Relaxed structures from a DFT study of these cases:
- an O vacancy with added H near the interface of amorphous Al2O3 on amorphous In3GaZn2O8
- an O vacancy near the interface of amorphous Al2O3 on amorphous In3GaZn2O8

They can include metastable forms and reference structures, such as a clean host or a free molecule. Learned potentials proposed many of the starting structures, and made any amorphous part.

A periodic cell (Al52Ga10HIn30O157Zn20, charge +2, net moment 1 μB), relaxed in r2SCAN:
270
Lattice="11 0 0 0 11 0 0 0 26.1985" pbc="T T T"
O 7.551 9.469 0.223
In 8.289 3.469 0.256
O 0.394 7.651 0.315
O 0.215 10.292 0.301
In 2.581 3.706 0.631
O 5.659 7.041 0.593
Zn 3.587 0.321 0.759
Ga 5.764 5.141 1.048
O 9.271 5.115 0.966
In 9.425 8.902 1.031
Zn 7.395 0.256 1.127
O 5.951 3.119 1.123
In 3.638 7.399 1.099
O 3.877 5.171 1.426
In 0.094 5.945 1.496
O 9.068 2.15 1.653
Zn 10.961 2.356 1.657
O 3.175 9.584 1.661
O 3.268 2.002 1.909
Zn 1.317 9.975 1.984
O 1 3.962 2.167
O 5.863 0.053 2.404
O 9.394 7.38 2.449
O 8.818 10.452 2.49
O 0.811 0.81 2.637
Zn 8.426 5.627 2.675
In 5.323 2.053 2.779
O 6.504 5.556 2.77
O 3.927 7.266 3.124
Zn 4.191 5.144 3.422
Ga 2.332 1.543 3.49
Zn 8.839 2.719 3.499
O 0.656 6.527 3.514
In 4.274 9.451 3.531
O 0.231 9.393 3.561
Ga 10.184 10.972 3.651
O 7.155 1.923 3.92
O 9.476 4.483 3.974
Ga 10.207 7.677 4.113
O 3.567 0.363 4.24
O 4.73 3.468 4.179
O 6.133 8.881 4.193
In 7.219 10.661 4.185
In 0.682 4.412 4.285
Zn 2.369 7.097 4.345
O 10.026 1.534 4.562
In 6.466 6.866 4.598
O 2.691 5.255 4.777
O 1.778 2.595 4.881
O 8.568 7.129 5.045
O 2.965 8.729 5.189
Zn 1.192 9.476 5.34
O 8.974 10.196 5.412
In 6.316 2.875 5.606
O 6.884 4.99 5.67
O 10.891 8.066 5.85
Zn 4.316 0.502 6.041
O 6.363 0.464 5.985
In 8.996 4.967 6.064
In 3.148 3.914 6.23
O 0.151 4.881 6.242
O 5.107 6.871 6.218
In 9.191 1.073 6.459
Zn 1.194 1.599 6.533
O 4.522 2.373 6.599
O 8.126 2.951 6.725
In 8.947 8.405 6.847
O 1.131 10.664 6.812
Zn 0.422 6.566 7.091
In 3.921 8.257 7.109
Zn 5.876 5.472 7.309
O 10.619 2.094 7.461
O 4.303 10.298 7.587
O 2.141 2.828 7.74
O 9.418 6.405 7.652
O 1.819 7.773 7.835
O 7.185 8.726 7.898
In 6.447 10.757 8.005
O 4.184 4.713 8.068
Ga 0.963 9.484 8.194
O 8.397 0.53 8.342
In 4.016 2.54 8.705
O 10.202 9.13 8.732
In 7.791 2.781 8.836
O 5.971 1.712 8.905
O 6.846 4.839 8.9
In 0.394 3.02 9.115
O 4.404 8.023 9.206
Zn 8.667 5.595 9.255
O 9.449 3.843 9.699
Zn 2.3 7.519 9.797
In 6.587 8.139 9.847
O 1.843 9.65 9.812
In 3.985 10.1 9.867
O 3.299 1.065 9.996
In 4.833 5.22 10.051
O 6.116 10.178 10.143
In 9.273 0.083 10.17
O 10.893 1.311 10.322
Ga 10.175 8.057 10.31
O 1.866 3.759 10.373
O 8.519 7.211 10.381
O 0.546 6.907 10.571
Zn 1.537 0.435 10.656
O 4.646 3.263 10.714
Zn 5.966 1.657 10.92
O 7.966 1.672 10.851
O 3.221 6.338 11.047
O 6.025 6.524 11.141
O 9.877 9.52 11.487
Ga 3.014 2.785 11.571
In 1.439 5.337 11.817
In 9.205 2.98 11.852
O 3.736 9.558 12.004
Zn 7.872 6.422 12.133
O 2.104 1.329 12.305
In 4.494 7.503 12.301
O 10.846 4.023 12.37
O 7.925 4.554 12.566
O 5.32 1.25 12.68
O 6.242 8.59 12.698
O 2.905 4.121 12.844
Zn 5.524 10.366 12.809
O 10.004 1.419 13.274
Ga 9.925 8.99 13.28
O 8.709 7.592 13.482
Ga 0.822 1.478 13.571
O 0.632 8.438 13.742
In 2.47 9.514 13.66
O 0.892 5.714 13.975
O 3.406 7.571 14.019
Al 10.934 4.277 14.09
Ga 5.883 2.09 14.192
O 5.671 3.935 14.249
Al 7.524 4.257 14.264
Zn 3.845 4.551 14.359
O 7.694 2.451 14.454
O 1.349 0.027 14.588
In 7.136 8.527 14.583
O 0.899 2.937 14.7
O 6.351 10.479 14.678
O 9.408 9.956 14.804
Al 0.754 7.124 14.936
O 9.424 4.555 14.954
In 9.124 1.105 15.195
O 7.268 5.75 15.341
O 3.043 9.421 15.756
O 5.23 1.603 15.916
O 4.045 5.8 15.926
Al 8.972 5.992 15.924
O 10.207 7.284 15.851
Al 3.631 7.67 15.861
O 5.605 7.722 15.964
O 1.911 6.899 16.227
Al 6.133 0.096 16.285
O 2.982 3.559 16.288
Al 9.763 8.992 16.29
Al 1.805 10.586 16.283
Al 1.186 2.692 16.433
Al 5.77 5.893 16.391
O 8.076 8.512 16.625
O 10.357 2.114 16.687
Al 2.392 5.228 16.73
O 7.814 0.437 16.799
O 1.973 1.211 16.945
Al 4.532 2.908 16.934
O 0.268 9.775 16.945
O 0.637 4.312 17.123
O 5.73 4.216 17.228
O 5.484 9.895 17.415
Al 9.753 3.594 17.466
O 8.876 5.175 17.501
Al 6.533 8.323 17.488
O 8.023 2.913 17.892
O 3.845 7.784 17.917
O 6.629 6.446 17.973
Al 7.259 4.501 18.113
O 2.578 10.32 18.248
Al 7.915 1.246 18.359
O 4.192 2.066 18.434
Al 4.069 9.45 18.354
O 2.528 5.344 18.501
Al 2.518 1.206 18.735
Al 0.817 9.672 18.673
O 1.438 2.643 19.009
Al 2.686 7.008 18.99
Al 1.054 4.429 19.079
O 1.302 8.046 19.148
O 6.469 0.633 19.202
O 10.15 3.535 19.284
O 6.819 8.6 19.251
O 10.139 9.133 19.296
O 9.312 0.924 19.418
O 10.96 5.794 19.446
O 0.767 0.254 19.604
Al 10.868 1.903 19.615
Al 7.19 6.873 19.693
Al 5.059 1.589 19.923
O 7.49 4.804 19.886
Al 10.657 7.485 19.907
Al 9.385 5.11 20.046
O 8.892 6.888 20.135
O 4.524 9.415 20.174
Al 6.38 10.042 20.29
Al 9.477 10.385 20.297
O 3.361 0.951 20.419
O 3.305 6.879 20.655
O 5.848 6.431 20.819
O 5.886 2.894 20.915
O 1.668 4.517 21.057
O 7.967 10.229 21.11
Al 6.071 4.698 21.272
Al 4.791 7.82 21.311
O 5.565 0.409 21.426
O 0.38 1.93 21.376
Al 0.946 0.22 21.468
Al 3.807 10.568 21.495
O 0.303 7.371 21.586
O 2.104 9.882 21.565
O 9.718 4.792 21.81
Al 2.906 5.581 21.766
O 10.442 10.369 21.762
O 6.16 8.764 21.99
Al 1.358 3.132 22.124
Al 6.404 1.778 22.238
O 4.292 4.561 22.175
Al 1.756 8.236 22.365
Al 0.173 5.757 22.516
Al 7.575 9.477 22.642
O 3.624 8.28 22.661
O 8.112 2.111 22.756
O 7.136 4.754 22.772
Al 8.679 3.843 22.899
O 2.733 2.402 23.018
O 1.928 6.368 23.094
O 3.957 10.896 23.332
O 0.633 4.097 23.357
O 1.006 0.377 23.486
Al 4.115 3.408 23.515
O 9.043 8.886 23.46
Al 10.569 9.956 23.458
O 5.566 2.398 23.669
O 7 10.855 23.689
Al 2.646 0.86 23.937
O 5.076 6.332 23.946
O 0.811 8.698 23.906
O 10.51 6.36 24.146
Al 8.26 1.039 24.23
Al 6.599 5.665 24.214
Al 4.161 7.728 24.226
Al 5.347 10.662 24.422
O 9.804 0.281 24.538
Al 9.265 7.51 24.532
O 9.274 3.818 24.555
O 7.591 7.059 24.782
Al 1.157 7.022 24.942
O 5.274 8.97 24.917
Al 10.997 4.054 24.965
Al 0.434 0.787 25.304
O 3.987 3.387 25.289
O 2.867 7.488 25.398
O 2.238 0.783 25.617
O 7.437 1.699 25.633
Al 5.637 2.484 25.595
O 6.594 4.548 25.569
O 5.061 0.743 25.771
O 0.286 2.495 25.843
O 1.144 5.15 25.843
Al 6.573 8.162 25.839
H 0.57 9.501 26.034

A periodic cell (Al52Ga10HIn30O157Zn20, charge +2, net moment 1 μB), relaxed in r2SCAN:
270
Lattice="11 0 0 0 11 0 0 0 26.1985" pbc="T T T"
O 7.459 9.447 0.218
In 8.31 3.489 0.282
O 0.185 10.261 0.257
In 2.593 3.698 0.62
O 5.616 7.011 0.553
O 0.945 7.663 0.62
Zn 3.536 0.309 0.795
Zn 6.89 0.189 0.883
O 9.342 5.164 0.909
O 5.956 3.122 1.136
Ga 5.764 5.143 1.063
In 3.569 7.366 1.075
In 9.291 9.014 1.098
O 3.883 5.15 1.424
Zn 0.014 2.465 1.65
In 0.146 5.971 1.555
O 3.198 9.546 1.635
O 9.151 2.255 1.682
Zn 1.271 9.403 1.798
O 3.277 2.01 1.907
O 1.062 4.035 2.18
O 5.748 0.056 2.436
O 9.444 7.408 2.413
O 0.822 0.843 2.494
O 8.805 10.482 2.532
O 6.57 5.572 2.733
Zn 8.486 5.625 2.655
In 5.305 2.087 2.81
O 3.888 7.238 3.111
Ga 10.33 0.069 3.404
Zn 4.136 5.16 3.425
Ga 2.296 1.496 3.453
Zn 8.841 2.687 3.537
O 0.255 9.399 3.514
In 4.273 9.442 3.518
O 0.631 6.534 3.586
O 7.142 1.906 3.913
O 9.494 4.465 3.967
Ga 10.194 7.71 4.133
O 6.158 8.858 4.103
O 3.502 0.33 4.245
O 4.737 3.514 4.202
In 7.26 10.647 4.183
In 0.682 4.408 4.319
Zn 2.356 7.104 4.38
O 10.018 1.435 4.551
In 6.476 6.852 4.577
O 1.766 2.576 4.846
O 2.669 5.259 4.807
O 8.575 7.103 5.017
O 2.975 8.729 5.198
Zn 1.195 9.497 5.311
In 6.325 2.837 5.626
O 8.842 10.117 5.575
O 6.888 4.97 5.666
O 10.888 8.097 5.858
O 6.304 0.439 5.955
Zn 4.28 0.478 6.031
In 8.99 4.955 6.061
In 3.17 3.9 6.218
O 5.13 6.883 6.211
O 0.133 4.867 6.273
In 9.228 0.995 6.469
Zn 1.208 1.592 6.516
O 4.515 2.351 6.591
O 8.15 2.906 6.703
O 1.129 10.66 6.803
In 8.91 8.395 6.878
Zn 0.407 6.576 7.077
In 3.926 8.248 7.121
Zn 5.885 5.471 7.301
O 10.629 2.064 7.453
O 9.397 6.408 7.645
O 4.287 10.293 7.598
O 2.143 2.829 7.723
O 1.817 7.763 7.833
O 7.147 8.708 7.952
In 6.44 10.746 7.985
O 4.194 4.709 8.058
Ga 0.955 9.471 8.179
O 8.384 0.526 8.36
In 4.016 2.537 8.698
O 10.198 9.124 8.743
In 7.803 2.761 8.819
O 5.97 1.707 8.884
O 6.85 4.822 8.891
In 0.396 3.017 9.097
O 4.383 8.026 9.227
Zn 8.655 5.595 9.253
O 9.453 3.841 9.682
Zn 2.307 7.512 9.796
O 1.828 9.658 9.802
In 6.576 8.162 9.904
In 3.965 10.109 9.863
O 3.279 1.08 10.003
In 4.848 5.208 10.046
In 9.268 0.075 10.176
O 6.091 10.207 10.163
O 10.872 1.326 10.334
Ga 10.181 8.05 10.316
O 1.865 3.741 10.366
O 8.523 7.204 10.393
O 0.557 6.906 10.58
Zn 1.511 0.432 10.653
O 4.653 3.252 10.706
Zn 5.97 1.637 10.904
O 7.963 1.67 10.852
O 3.227 6.318 11.048
O 6.027 6.511 11.151
O 9.878 9.515 11.494
Ga 3.018 2.755 11.556
In 9.219 2.974 11.833
In 1.449 5.318 11.809
O 3.726 9.553 12.004
Zn 7.884 6.405 12.134
O 2.097 1.307 12.307
In 4.485 7.498 12.296
O 10.846 4.029 12.37
O 7.934 4.541 12.568
O 5.314 1.253 12.674
O 6.242 8.592 12.675
O 2.903 4.088 12.839
Zn 5.518 10.368 12.789
O 10.003 1.423 13.278
Ga 9.926 8.986 13.284
O 8.706 7.589 13.487
Ga 0.821 1.475 13.574
O 0.634 8.435 13.744
In 2.468 9.52 13.661
O 0.908 5.704 13.982
O 3.408 7.577 14.021
Al 10.937 4.275 14.089
Ga 5.879 2.091 14.184
O 5.671 3.937 14.249
Al 7.528 4.25 14.264
Zn 3.841 4.544 14.347
O 7.688 2.446 14.467
O 1.34 0.025 14.596
In 7.129 8.525 14.571
O 0.896 2.933 14.704
O 6.344 10.472 14.67
O 9.411 9.957 14.805
Al 0.76 7.119 14.934
O 9.428 4.553 14.957
In 9.126 1.107 15.196
O 7.27 5.744 15.342
O 10.211 7.283 15.849
O 3.041 9.423 15.764
O 5.227 1.602 15.913
O 4.045 5.795 15.919
Al 8.974 5.993 15.922
Al 3.63 7.67 15.861
O 5.606 7.719 15.961
O 1.912 6.9 16.231
Al 6.133 0.095 16.276
O 2.98 3.556 16.292
Al 9.764 8.989 16.286
Al 1.799 10.585 16.287
Al 1.186 2.691 16.436
Al 5.77 5.888 16.386
O 8.077 8.509 16.62
O 10.359 2.114 16.697
Al 2.394 5.227 16.726
O 7.812 0.438 16.798
Al 4.533 2.907 16.933
O 1.972 1.209 16.95
O 0.265 9.771 16.956
O 0.636 4.312 17.131
O 5.732 4.215 17.231
O 5.486 9.897 17.41
Al 9.76 3.6 17.468
O 8.883 5.182 17.503
Al 6.535 8.323 17.482
O 8.03 2.917 17.892
O 3.845 7.786 17.911
O 6.633 6.445 17.971
Al 7.266 4.505 18.112
Al 4.067 9.454 18.344
O 2.573 10.323 18.259
Al 7.914 1.25 18.355
O 4.192 2.066 18.436
O 2.531 5.346 18.497
Al 2.521 1.209 18.737
Al 0.817 9.674 18.683
O 1.437 2.641 19.014
Al 2.689 7.009 18.987
Al 1.062 4.432 19.086
O 6.47 0.636 19.205
O 1.31 8.053 19.177
O 6.822 8.601 19.247
O 10.154 3.548 19.294
O 10.143 9.137 19.313
O 9.309 0.933 19.421
O 10.979 5.805 19.474
O 0.755 0.255 19.621
Al 10.865 1.911 19.616
Al 7.202 6.876 19.685
Al 5.057 1.585 19.924
O 7.507 4.801 19.887
Al 10.663 7.495 19.929
Al 9.398 5.121 20.056
O 8.899 6.894 20.138
O 4.524 9.416 20.165
Al 6.383 10.043 20.286
Al 9.483 10.398 20.302
O 3.362 0.944 20.422
O 3.333 6.863 20.639
O 5.865 6.428 20.809
O 5.89 2.891 20.915
O 1.692 4.506 21.046
O 7.969 10.241 21.109
Al 6.087 4.697 21.265
Al 4.807 7.818 21.283
O 5.564 0.403 21.431
O 0.363 1.946 21.387
Al 0.93 0.236 21.477
Al 3.801 10.554 21.499
O 0.276 7.412 21.63
O 2.085 9.9 21.597
O 9.734 4.831 21.834
Al 2.92 5.576 21.751
O 10.429 10.382 21.784
O 6.171 8.77 21.978
Al 1.342 3.152 22.131
Al 6.416 1.771 22.229
O 4.301 4.555 22.184
Al 1.752 8.253 22.402
Al 0.183 5.799 22.555
O 3.634 8.321 22.616
Al 7.578 9.494 22.641
O 8.125 2.12 22.746
O 7.156 4.734 22.761
Al 8.702 3.844 22.895
O 2.712 2.403 23.017
O 1.944 6.391 23.069
O 3.949 10.917 23.345
O 0.64 4.139 23.365
O 0.983 0.387 23.506
Al 4.114 3.381 23.496
O 9.038 8.908 23.493
Al 10.569 9.989 23.484
O 5.561 2.366 23.666
O 7.01 10.882 23.685
O 5.176 6.392 23.837
Al 2.621 0.864 23.934
O 0.81 8.717 23.982
Al 4.231 7.752 24.149
Al 8.267 1.074 24.23
Al 6.635 5.644 24.201
O 10.562 6.399 24.245
Al 5.351 10.69 24.4
O 9.799 0.317 24.559
O 9.281 3.829 24.557
Al 9.278 7.53 24.551
O 7.629 7.025 24.817
O 5.309 8.99 24.864
Al -0.001 4.117 24.979
Al 1.264 7.011 25.023
Al 0.432 0.82 25.341
O 3.994 3.377 25.272
O 2.98 7.45 25.306
O 6.577 4.513 25.549
O 2.246 0.787 25.619
O 7.436 1.732 25.628
Al 5.661 2.541 25.589
O 5.131 0.716 25.831
O 0.339 2.55 25.831
O 1.18 5.191 25.841
Al 6.538 8.113 25.804
H 0.501 9.547 25.86

A periodic cell (Al52Ga10HIn30O157Zn20, charge +1), relaxed in r2SCAN:
270
Lattice="11 0 0 0 11 0 0 0 26.1985" pbc="T T T"
In 8.318 3.478 0.281
O 7.462 9.396 0.26
O 0.038 10.3 0.392
O 5.561 7.027 0.508
In 2.72 3.585 0.68
O 9.364 5.396 0.728
Zn 3.534 0.308 0.764
O 1.16 7.527 0.75
Zn 6.781 0.073 0.873
Ga 5.766 5.174 1.046
In 3.495 7.376 1.025
O 6 3.106 1.137
In 9.363 9.165 1.071
O 3.899 5.135 1.436
Zn 0.079 2.33 1.497
In 0.314 5.808 1.587
O 3.205 9.567 1.622
Zn 1.262 9.644 1.712
O 9.22 2.501 1.761
O 3.343 1.967 1.956
O 1.07 3.89 2.313
O 9.459 7.531 2.42
O 5.741 0.057 2.489
O 0.866 0.852 2.551
O 8.796 10.573 2.585
O 6.64 5.599 2.68
Zn 8.542 5.806 2.659
In 5.369 2.106 2.821
O 3.877 7.233 3.081
Ga 10.342 0.1 3.45
Zn 4.112 5.171 3.433
Ga 2.326 1.511 3.504
O 0.281 9.441 3.538
In 4.265 9.432 3.504
Zn 8.859 2.758 3.604
O 0.621 6.498 3.598
O 7.175 1.929 3.947
O 9.485 4.564 3.948
Ga 10.225 7.757 4.107
O 6.147 8.864 4.129
O 4.753 3.534 4.203
In 7.269 10.647 4.185
O 3.479 0.293 4.288
Zn 2.343 7.102 4.349
In 0.668 4.361 4.371
O 10.057 1.497 4.582
In 6.471 6.859 4.568
O 2.66 5.263 4.832
O 1.814 2.564 4.922
O 8.573 7.128 5.021
O 2.988 8.697 5.203
Zn 1.227 9.51 5.298
In 6.334 2.846 5.648
O 8.867 10.145 5.584
O 6.88 4.979 5.662
O 10.903 8.098 5.854
O 6.32 0.447 5.965
Zn 4.294 0.474 6.038
In 8.976 5.022 6.043
In 3.185 3.904 6.232
O 5.151 6.894 6.226
O 0.108 4.844 6.311
In 9.226 1.027 6.471
Zn 1.243 1.567 6.564
O 4.525 2.352 6.603
O 8.171 2.938 6.716
O 1.203 10.638 6.817
In 8.921 8.417 6.869
Zn 0.411 6.576 7.067
In 3.926 8.248 7.121
Zn 5.895 5.485 7.312
O 10.66 1.981 7.519
O 4.3 10.293 7.61
O 2.152 2.847 7.749
O 9.4 6.437 7.651
O 1.82 7.75 7.847
O 7.167 8.721 7.968
In 6.444 10.751 7.993
O 4.208 4.715 8.07
Ga 0.967 9.461 8.184
O 8.382 0.539 8.36
In 4.022 2.542 8.712
In 7.809 2.771 8.829
O 10.207 9.142 8.753
O 5.975 1.717 8.89
O 6.861 4.832 8.898
In 0.404 3.025 9.114
O 4.388 8.027 9.232
Zn 8.67 5.603 9.252
O 9.464 3.85 9.683
Zn 2.313 7.507 9.803
O 1.83 9.658 9.813
In 6.582 8.172 9.915
In 3.965 10.11 9.868
O 3.279 1.082 10.014
In 4.857 5.209 10.059
In 9.288 0.08 10.16
O 6.088 10.217 10.17
Ga 10.187 8.057 10.323
O 10.875 1.344 10.379
O 1.877 3.743 10.38
O 8.53 7.21 10.395
O 0.559 6.907 10.586
Zn 1.512 0.431 10.667
O 4.66 3.254 10.715
O 7.971 1.669 10.848
Zn 5.981 1.632 10.908
O 3.233 6.318 11.057
O 6.032 6.517 11.158
O 9.88 9.524 11.495
Ga 3.026 2.748 11.569
In 9.229 2.961 11.839
In 1.456 5.318 11.82
O 3.719 9.556 12.009
Zn 7.892 6.398 12.132
O 2.102 1.3 12.325
In 4.486 7.502 12.305
O 10.853 4.024 12.368
O 7.926 4.53 12.544
O 5.303 1.26 12.671
O 6.238 8.604 12.669
O 2.904 4.084 12.846
Zn 5.504 10.375 12.796
O 9.997 1.422 13.286
Ga 9.918 8.993 13.286
O 8.698 7.595 13.473
Ga 0.815 1.467 13.585
O 0.622 8.423 13.731
In 2.453 9.519 13.664
O 0.907 5.698 13.986
O 3.395 7.58 14.019
Al 10.938 4.266 14.089
Ga 5.875 2.093 14.184
O 5.67 3.938 14.23
Al 7.527 4.25 14.246
Zn 3.835 4.527 14.362
O 7.685 2.445 14.454
O 1.299 0.002 14.598
In 7.125 8.53 14.569
O 0.891 2.925 14.711
O 6.337 10.481 14.663
O 9.397 9.952 14.808
O 9.415 4.56 14.914
Al 0.739 7.117 14.931
In 9.116 1.106 15.205
O 7.264 5.746 15.32
O 10.19 7.284 15.842
O 3.017 9.421 15.761
O 5.22 1.607 15.907
O 4.033 5.795 15.911
Al 8.967 5.978 15.908
Al 3.616 7.667 15.861
O 5.596 7.713 15.941
O 1.891 6.895 16.224
Al 6.122 0.099 16.275
O 2.978 3.556 16.273
Al 9.742 8.989 16.301
Al 1.771 10.575 16.297
Al 5.765 5.881 16.371
Al 1.173 2.677 16.453
O 8.051 8.517 16.612
O 10.351 2.104 16.692
Al 2.365 5.214 16.703
O 7.799 0.437 16.796
O 2.009 1.206 16.908
Al 4.529 2.913 16.93
O 0.236 9.775 16.971
O 0.619 4.307 17.116
O 5.739 4.21 17.207
O 5.451 9.892 17.378
Al 9.759 3.581 17.496
O 8.884 5.162 17.479
Al 6.505 8.321 17.467
O 8.025 2.907 17.89
O 6.627 6.432 17.95
O 3.803 7.801 17.856
Al 7.269 4.499 18.104
Al 4.02 9.469 18.31
O 2.517 10.338 18.257
Al 7.885 1.242 18.365
O 4.193 2.101 18.444
O 2.513 5.333 18.461
Al 2.544 1.219 18.719
Al 0.768 9.683 18.719
O 1.383 2.58 18.936
Al 2.645 7.009 18.92
Al 1.073 4.397 19.107
O 6.423 0.627 19.169
O 1.284 8.058 19.189
O 6.777 8.587 19.222
O 10.156 3.541 19.314
O 10.092 9.115 19.303
O 9.271 0.939 19.428
O 0.014 5.792 19.525
Al 10.847 1.869 19.643
O 0.648 0.193 19.714
Al 7.194 6.87 19.667
Al 5.054 1.587 19.948
O 7.514 4.786 19.877
Al 10.635 7.492 19.951
Al 9.417 5.119 20.084
O 8.892 6.873 20.082
O 4.46 9.436 20.099
Al 6.332 10.038 20.262
Al 9.483 10.396 20.316
O 3.345 0.963 20.397
O 3.368 6.831 20.52
O 5.876 6.417 20.798
O 5.969 2.845 20.934
O 1.806 4.35 20.922
O 7.923 10.274 21.059
Al 6.107 4.671 21.245
Al 4.775 7.82 21.175
O 5.514 0.403 21.411
O 0.331 1.937 21.396
Al 3.75 10.566 21.49
Al 2.953 5.514 21.603
O 2.051 9.906 21.594
Al 0.828 0.204 21.659
O 0.18 7.472 21.674
O 9.75 4.9 21.871
O 6.089 8.814 21.856
O 10.352 10.296 21.853
Al 1.373 3.115 22.097
O 4.356 4.547 22.122
Al 6.484 1.692 22.264
Al 1.753 8.24 22.333
O 3.639 8.317 22.537
Al 7.506 9.45 22.569
O 7.15 4.732 22.748
Al 0.202 5.869 22.662
O 8.218 2.171 22.846
O 1.983 6.358 22.828
Al 8.718 3.916 22.916
O 2.764 2.459 23.016
O 0.631 4.096 23.323
O 8.744 8.676 23.419
Al 10.221 9.549 23.449
O 3.901 10.941 23.373
O 1.013 0.517 23.5
Al 4.175 3.405 23.474
O 6.954 10.965 23.561
O 5.608 2.37 23.656
O 5.137 6.349 23.876
O 0.804 8.774 23.907
Al 2.611 0.959 23.985
Al 4.239 7.763 24.075
Al 8.313 0.97 24.22
Al 6.597 5.596 24.189
O 10.829 6.388 24.434
Al 5.342 10.684 24.352
O 9.728 0.007 24.478
O 9.277 4.296 24.603
O 5.408 8.963 24.753
Al 0.082 3.895 24.945
O 7.652 6.788 24.981
Al 1.161 7.496 25.116
O 2.937 7.586 25.205
Al 0.329 0.546 25.274
O 4.054 3.338 25.264
Al 9.307 6.318 25.352
O 6.567 4.43 25.525
O 7.515 1.713 25.608
Al 5.725 2.539 25.56
O 2.184 0.876 25.681
O 10.896 2.279 25.667
O 5.172 0.685 25.825
Al 6.606 8.059 25.75
O 1.183 4.723 26.034
H 9.719 7.866 25.97
